Relaxed structures from a DFT study of self-trapped holes (a peroxide at charge +2) in amorphous Ga-Zn oxide (Ga:Zn = 1:1)

They can include metastable forms and reference structures, such as a clean host or a free molecule. Learned potentials proposed many of the starting structures, and made any amorphous part.

A periodic cell (Ga36O90Zn36, charge +2), relaxed in r2SCAN:
162
Lattice="12.613 0 0 0 12.613 0 0 0 12.613" pbc="T T T"
O 11.944 10.622 0.038
O 10.441 0.695 0.079
O 4.545 8.737 0.1
O 2.557 10.466 0.215
Zn 6.058 6.986 0.389
O 12.603 7.439 0.526
O 8.646 10.955 0.604
O 6.532 1.188 0.755
Zn 6.731 3.118 0.846
O 0.874 3.09 1.052
Zn 9.039 5.282 1.117
O 6.963 8.65 1.103
O 3.889 0.196 1.167
O 11.093 5.098 1.242
Zn 0.057 1.34 1.335
Zn 9.409 1.851 1.326
Zn 3.916 2.171 1.256
O 8.497 3.499 1.311
Zn 8.929 8.662 1.354
Ga 3.392 9.305 1.502
Ga 4.335 5.288 1.733
Ga 11.963 11.009 1.82
O 0.745 12.239 1.804
Ga 5.659 12.535 1.837
O 5.158 3.592 1.961
Ga 0.427 7.894 2.244
O 11.184 2.086 2.348
O 5.689 6.427 2.257
O 8.727 6.741 2.397
Ga 8.765 11.478 2.386
Ga 1.806 3.613 2.533
O 2.734 5.133 2.49
O 2.259 8.181 2.456
Zn 2.461 12.526 2.461
Ga 11.434 3.873 2.559
O 8.706 0.744 2.822
O 6.834 11.471 2.753
O 10.642 11.723 2.814
O 2.697 1.998 2.947
O 12.361 9.529 2.856
Zn 6.515 9.57 2.888
O 4.478 9.894 2.885
O 8.805 9.659 3.027
O 5.324 0.996 3.427
Ga 7.104 6.777 3.388
Zn 10.371 6.443 3.508
O 12.311 6.723 3.492
O 0.367 3.959 3.639
Zn 10.523 0.819 3.689
Zn 5.862 3.747 3.771
O 10.214 4.439 3.88
Zn 7.191 0.87 3.994
O 3.046 11.768 4.233
Ga 3.926 1.724 4.342
Zn 2.421 7.768 4.361
O 6.911 8.331 4.401
O 6.87 5.329 4.523
Zn 8.471 4.12 4.643
Ga 0.526 5.526 4.655
Ga 12.25 10.09 4.667
Ga 4.203 10.282 4.67
O 7.225 2.691 4.805
Ga 8.931 9.025 4.753
O 9.545 7.284 5.029
O 4.388 3.329 5.111
O 3.134 0.241 5.241
O 2.16 6.066 5.194
O 0.047 11.829 5.186
O 10.544 9.964 5.262
O 0.825 8.87 5.366
O 10.393 1.682 5.485
Zn 10.835 3.597 5.646
O 3.491 8.847 5.636
O 7.66 0.004 5.708
O 5.579 10.638 5.771
Zn 3.255 4.726 6.031
O 12.184 4.875 6.092
Zn 1.543 12.373 6.29
Zn 11.655 0.34 6.406
Zn 6.022 2.69 6.38
Zn 6.361 5.707 6.38
Zn 6.547 8.915 6.409
O 8.318 9.698 6.434
Ga 8.946 0.985 6.507
O 9.244 4.584 6.507
Ga 9.26 6.457 6.624
Ga 1.946 9.268 6.715
Ga 6.165 12.107 6.667
O 5.206 1.084 6.915
Ga 9.9 10.469 6.916
O 7.583 6.994 7.129
O 4.523 5.811 7.206
O 0.543 1.177 7.322
O 10.034 12.265 7.33
O 2.357 3.709 7.409
O 2.105 10.926 7.422
O 6.514 4.111 7.54
Zn 4.056 7.62 7.701
Ga 11.925 5.359 7.816
O 10.726 6.763 7.769
O 8.52 1.828 8.041
Zn 2.28 1.937 8.045
Zn 8.382 3.754 8.119
O 2.256 8.201 8.176
O 5.628 8.625 8.164
O 11.031 9.817 8.189
O 6.063 11.898 8.525
O 11.27 3.843 8.646
Ga 5.077 4.711 8.721
O 3.132 0.472 8.834
Ga 4.958 0.85 8.807
Zn 12.298 2.155 8.796
O 0.769 5.862 8.824
Ga 1.963 4.448 9.035
Zn 7.094 7.471 8.998
Ga 10.703 8.187 8.958
O 4.714 2.844 9.149
Ga 2.412 11.423 9.177
Zn 9.254 0.548 9.31
Zn 5.596 10.211 9.34
Ga 1.149 7.559 9.52
Zn 11.695 11.12 9.595
O 11.206 0.748 9.69
O 6.237 5.821 9.725
O 8.999 7.886 9.662
O 1.308 2.906 9.85
O 3.463 5.118 9.857
O 8.767 4.258 9.992
O 12.169 8.275 10.1
O 3.787 10.661 10.234
O 0.905 11.213 10.176
Ga 10.584 4.207 10.361
O 9.966 10.951 10.468
O 6.806 9.406 10.716
O 5.093 0.827 10.796
Zn 8.749 9.498 10.833
Ga 7.235 4.818 10.899
O 2.313 7.538 10.937
O 8.233 0.31 10.951
Ga 4.654 2.697 10.978
O 10.991 5.836 11.124
Zn 3.151 9.175 11.338
Ga 11.556 1.35 11.389
Zn 9.346 6.841 11.359
O 11.551 3.16 11.481
Ga 2.933 5.877 11.503
O 6.213 3.469 11.595
Ga 6.631 0.346 11.737
Ga 1.347 2.989 11.803
O 1.28 5.005 11.831
O 0.678 1.051 11.975
Zn 11.717 8.815 12.017
Zn 3.917 11.817 12.005
Ga 9.513 11.899 11.97
O 3.258 2.827 12.142
Zn 0.972 11.596 12.139
O 7.769 6.007 12.231
O 9.789 8.467 12.289
Ga 6.192 9.675 12.421
Ga 12.259 5.701 12.512
O 4.378 5.864 12.593
O 5.795 11.445 12.561

A periodic cell (Ga36O90Zn36, charge +2), relaxed in HSE06:
162
Lattice="12.613 0 0 0 12.613 0 0 0 12.613" pbc="T T T"
O 10.443 0.698 0.069
O 4.536 8.75 0.109
O 11.952 10.603 0.066
O 2.551 10.468 0.227
Zn 6.071 6.974 0.394
O 12.603 7.429 0.535
O 8.644 10.961 0.603
O 6.511 1.188 0.746
Zn 6.729 3.115 0.835
O 0.883 3.085 1.044
Zn 9.041 5.274 1.12
O 6.95 8.651 1.101
O 3.895 0.19 1.176
O 11.099 5.09 1.243
Zn 0.051 1.345 1.326
Zn 9.411 1.851 1.327
Zn 3.922 2.167 1.252
O 8.495 3.494 1.29
Zn 8.912 8.656 1.357
Ga 3.389 9.306 1.512
Ga 4.338 5.285 1.721
Ga 11.971 11.008 1.841
O 0.736 12.249 1.816
Ga 5.659 12.543 1.843
O 5.162 3.596 1.957
Ga 0.429 7.895 2.247
O 11.184 2.093 2.346
O 5.695 6.413 2.255
O 8.721 6.734 2.4
Ga 8.763 11.475 2.381
Ga 1.803 3.617 2.524
O 2.74 5.124 2.468
O 2.256 8.185 2.459
Zn 2.456 12.531 2.459
Ga 11.432 3.874 2.563
O 6.831 11.475 2.744
O 8.702 0.737 2.814
O 10.636 11.719 2.81
O 2.701 2.01 2.937
O 12.377 9.53 2.872
Zn 6.509 9.576 2.888
O 4.469 9.902 2.89
O 8.802 9.662 3.028
O 5.325 1 3.429
Ga 7.101 6.778 3.389
Zn 10.369 6.436 3.515
O 12.311 6.723 3.49
O 0.368 3.964 3.629
Zn 10.515 0.821 3.674
Zn 5.85 3.758 3.775
O 10.21 4.434 3.878
Zn 7.196 0.876 3.998
O 3.056 11.794 4.239
Ga 3.923 1.729 4.329
Zn 2.422 7.771 4.37
O 6.909 8.33 4.392
O 6.865 5.338 4.526
Ga 0.527 5.528 4.647
Zn 8.461 4.132 4.655
Ga 8.934 9.023 4.747
Ga 12.261 10.069 4.684
Ga 4.201 10.301 4.669
O 7.217 2.7 4.793
O 9.541 7.284 5.027
O 4.381 3.323 5.108
O 3.106 0.253 5.209
O 2.166 6.051 5.169
O 0.06 11.803 5.2
O 10.554 9.94 5.263
O 0.824 8.851 5.394
O 10.398 1.679 5.479
Zn 10.837 3.603 5.64
O 3.484 8.874 5.625
O 7.655 0.022 5.719
O 5.576 10.653 5.769
Zn 3.25 4.723 6.042
O 12.189 4.882 6.087
Zn 1.548 12.365 6.305
Zn 11.669 0.345 6.384
Zn 6.014 2.685 6.369
Zn 6.367 5.704 6.39
Zn 6.549 8.937 6.404
O 8.325 9.704 6.417
Ga 8.967 0.969 6.509
O 9.249 4.59 6.504
Ga 9.267 6.46 6.62
Ga 1.959 9.265 6.722
Ga 6.167 12.112 6.672
O 5.211 1.082 6.928
Ga 9.908 10.463 6.903
O 7.595 6.989 7.127
O 4.528 5.804 7.216
O 0.546 1.179 7.325
O 10.053 12.254 7.306
O 2.356 3.714 7.423
O 2.105 10.918 7.438
O 6.513 4.1 7.537
Zn 4.061 7.603 7.743
Ga 11.931 5.366 7.807
O 10.73 6.766 7.764
O 8.541 1.828 8.029
Zn 2.269 1.943 8.072
Zn 8.381 3.751 8.113
O 2.259 8.19 8.176
O 5.635 8.621 8.161
O 11.014 9.815 8.193
O 6.057 11.891 8.523
O 11.277 3.858 8.643
Ga 5.08 4.702 8.721
O 3.132 0.468 8.836
Ga 4.954 0.842 8.807
Zn 12.289 2.16 8.794
O 0.769 5.863 8.821
Ga 1.963 4.453 9.042
Zn 7.101 7.463 8.986
Ga 10.705 8.185 8.954
O 4.707 2.849 9.15
Ga 2.409 11.425 9.187
Zn 9.243 0.587 9.332
Zn 5.595 10.206 9.346
Ga 1.147 7.555 9.519
Zn 11.683 11.132 9.585
O 11.194 0.76 9.693
O 6.245 5.81 9.716
O 9.006 7.889 9.66
O 1.306 2.913 9.852
O 3.46 5.126 9.858
O 8.771 4.256 9.988
O 12.169 8.269 10.093
O 3.776 10.655 10.239
O 0.896 11.227 10.173
Ga 10.587 4.215 10.354
O 9.973 10.948 10.489
O 6.804 9.411 10.727
O 5.111 0.835 10.78
Zn 8.749 9.496 10.839
Ga 7.242 4.814 10.893
O 2.311 7.535 10.932
O 8.23 0.308 10.964
Ga 4.663 2.694 10.972
O 10.991 5.832 11.134
Ga 11.555 1.359 11.387
Zn 9.35 6.846 11.351
Zn 3.142 9.173 11.355
O 11.541 3.162 11.467
Ga 2.93 5.879 11.502
O 6.213 3.477 11.586
Ga 6.625 0.34 11.738
Ga 1.36 2.983 11.803
O 1.283 5.003 11.835
O 0.67 1.055 11.97
Zn 11.71 8.804 12.027
Zn 3.918 11.797 12.025
Ga 9.514 11.902 11.976
O 3.267 2.815 12.132
Zn 0.95 11.587 12.138
O 7.777 6 12.221
O 9.783 8.462 12.294
Ga 6.183 9.676 12.423
Ga 12.261 5.694 12.516
O 4.372 5.874 12.591
O 5.796 11.444 12.555

A periodic cell (Ga36O90Zn36, charge +1, net moment 1 μB), relaxed in HSE06:
162
Lattice="12.613 0 0 0 12.613 0 0 0 12.613" pbc="T T T"
O 4.551 8.724 0.03
O 11.966 10.602 0.018
O 10.398 0.672 0.102
O 2.57 10.449 0.194
Zn 6.088 6.962 0.383
O 12.591 7.432 0.531
O 8.625 10.948 0.604
O 6.414 1.187 0.793
Zn 6.725 3.102 0.846
O 6.979 8.636 1.037
O 0.884 3.119 1.089
Zn 9.059 5.253 1.112
O 3.858 0.124 1.243
Zn 3.885 2.104 1.3
O 8.486 3.483 1.326
O 11.111 5.095 1.28
Zn 8.939 8.684 1.314
Zn 0.167 1.339 1.409
Zn 9.439 1.859 1.356
Ga 3.433 9.258 1.464
Ga 4.361 5.269 1.715
Ga 11.972 11.01 1.794
O 0.768 12.209 1.811
Ga 5.614 12.524 1.912
O 5.154 3.574 1.958
O 5.756 6.364 2.247
Ga 0.441 7.887 2.235
O 11.226 2.068 2.355
O 8.763 6.741 2.37
O 2.266 8.182 2.432
Ga 8.764 11.481 2.376
O 2.757 5.183 2.463
Zn 2.501 12.198 2.537
Ga 1.838 3.666 2.555
Ga 11.472 3.851 2.572
O 8.704 0.731 2.831
O 12.359 9.516 2.82
O 4.577 9.715 2.84
O 6.835 11.472 2.758
O 10.64 11.708 2.783
Zn 6.567 9.548 2.852
O 2.703 2.064 2.965
O 8.815 9.656 3.01
Ga 7.16 6.767 3.376
O 5.261 0.919 3.545
Zn 10.395 6.404 3.493
O 12.333 6.729 3.499
Zn 10.538 0.796 3.685
Zn 5.905 3.828 3.737
O 0.392 3.978 3.654
O 10.254 4.408 3.894
Zn 7.187 0.876 4.009
O 2.878 11.391 4.201
Zn 2.436 7.754 4.342
Ga 3.901 1.83 4.36
O 6.968 8.315 4.383
O 6.952 5.346 4.529
Ga 12.287 10.056 4.623
Ga 4.184 10.202 4.594
Zn 8.512 4.084 4.665
Ga 0.519 5.534 4.681
Ga 8.965 8.989 4.726
O 7.212 2.702 4.759
O 9.571 7.249 5.016
O 4.459 3.466 5.052
O 0.072 11.802 5.111
O 2.162 6.059 5.181
O 10.601 9.881 5.248
O 0.868 8.858 5.343
O 10.393 1.653 5.462
Zn 10.888 3.543 5.674
O 3.541 8.758 5.667
O 5.556 10.623 5.717
Zn 1.884 12.07 5.71
O 7.619 0.059 5.764
O 2.966 1.115 5.799
Zn 3.284 4.767 6.045
O 12.199 4.866 6.12
Zn 5.972 2.703 6.306
Zn 11.804 0.31 6.391
Zn 6.405 5.688 6.385
Zn 6.581 8.956 6.369
O 8.361 9.706 6.383
Ga 9.021 0.914 6.53
O 9.275 4.554 6.515
Ga 9.305 6.425 6.614
Ga 6.092 12.105 6.61
Ga 1.973 9.26 6.701
O 5.06 1.074 6.794
Ga 9.956 10.433 6.88
O 7.636 6.968 7.124
O 4.572 5.831 7.216
O 0.37 1.397 7.32
O 2.105 10.958 7.321
O 10.138 12.215 7.258
O 2.474 3.724 7.445
Zn 2.225 1.832 7.521
O 6.514 4.067 7.518
Zn 4.089 7.674 7.57
O 10.765 6.756 7.759
Ga 11.958 5.341 7.851
O 8.56 1.788 8.038
Zn 8.386 3.714 8.108
O 5.667 8.656 8.122
O 2.272 8.202 8.157
O 11.015 9.809 8.22
O 5.949 11.974 8.466
O 11.252 3.881 8.704
Ga 5.084 4.696 8.708
O 3.023 0.569 8.795
Ga 4.83 0.881 8.799
O 0.835 5.813 8.82
Zn 12.318 2.188 8.893
Zn 7.095 7.464 8.957
Ga 10.729 8.166 8.955
Ga 1.999 4.345 9.069
Ga 2.354 11.503 9.083
O 4.802 2.813 9.164
Zn 5.549 10.246 9.301
Zn 9.224 0.633 9.409
Ga 1.185 7.515 9.489
O 9.013 7.886 9.643
Zn 11.632 11.223 9.566
O 6.251 5.805 9.704
O 11.167 0.78 9.771
O 3.496 5.017 9.915
O 1.228 2.961 9.98
O 8.743 4.23 9.987
O 12.201 8.216 10.081
O 0.868 11.261 10.114
O 3.727 10.691 10.155
Ga 10.551 4.211 10.394
O 9.891 11.03 10.443
O 6.798 9.466 10.669
O 5.003 0.807 10.827
Zn 8.748 9.515 10.775
Ga 7.227 4.798 10.889
O 2.355 7.524 10.898
O 8.152 0.366 11.01
Ga 4.636 2.701 10.988
O 10.97 5.833 11.164
Zn 9.336 6.862 11.348
Zn 3.153 9.196 11.279
Ga 11.536 1.378 11.469
Ga 2.946 5.875 11.504
O 11.418 3.171 11.58
O 6.204 3.461 11.6
Ga 6.543 0.353 11.775
Ga 1.376 3.008 11.861
O 1.3 5.033 11.902
O 0.656 1.065 12.026
Zn 11.738 8.797 11.992
Zn 3.899 11.817 12.008
Ga 9.44 11.928 11.971
Zn 0.953 11.602 12.088
O 3.27 2.809 12.184
O 7.788 5.98 12.213
O 9.795 8.499 12.242
Ga 6.188 9.672 12.379
Ga 12.255 5.692 12.531
O 4.395 5.87 12.591
O 5.767 11.426 12.561
